Relaxed surfaces of BiTi11N11 (I4/mmm)

Miller indices refer to the conventional cell with roughly a = 3.0 Å, c = 107.8 Å. A slab's termination, or an adsorbate's site, needn't be the most stable one. Unless it was free, the lattice is the bulk crystal's, which may come from another functional.

A (001) slab (2 Bi, 22 N and 22 Ti atoms), relaxed in r2SCAN:
46
Lattice="2.9923 0 0 0 2.9923 0 0 0 65.3275" pbc="T T F"
Bi 0 0 7.352
Ti 0 0 10.447
N 1.496 1.496 10.455
N 0 0 12.522
Ti 1.496 1.496 12.539
Ti 0 0 14.661
N 1.496 1.496 14.675
N 0 0 16.775
Ti 1.496 1.496 16.793
Ti 0 0 18.894
N 1.496 1.496 18.905
N 0 0 21.019
Ti 1.496 1.496 21.015
Ti 0 0 23.142
N 1.496 1.496 23.132
Ti 1.496 1.496 25.249
N 0 0 25.256
Ti 0 0 27.373
N 1.496 1.496 27.37
N 0 0 29.487
Ti 1.496 1.496 29.489
Ti 0 0 31.601
N 1.496 1.496 31.608
N 0 0 33.72
Ti 1.496 1.496 33.726
Ti 0 0 35.838
N 1.496 1.496 35.84
N 0 0 37.958
Ti 1.496 1.496 37.955
Ti 0 0 40.078
N 1.496 1.496 40.071
N 0 0 42.195
Ti 1.496 1.496 42.186
Ti 0 0 44.313
N 1.496 1.496 44.308
N 0 0 46.423
Ti 1.496 1.496 46.434
Ti 0 0 48.534
N 1.496 1.496 48.553
N 0 0 50.653
Ti 1.496 1.496 50.667
Ti 0 0 52.788
N 1.496 1.496 52.806
N 0 0 54.873
Ti 1.496 1.496 54.88
Bi 1.496 1.496 57.975
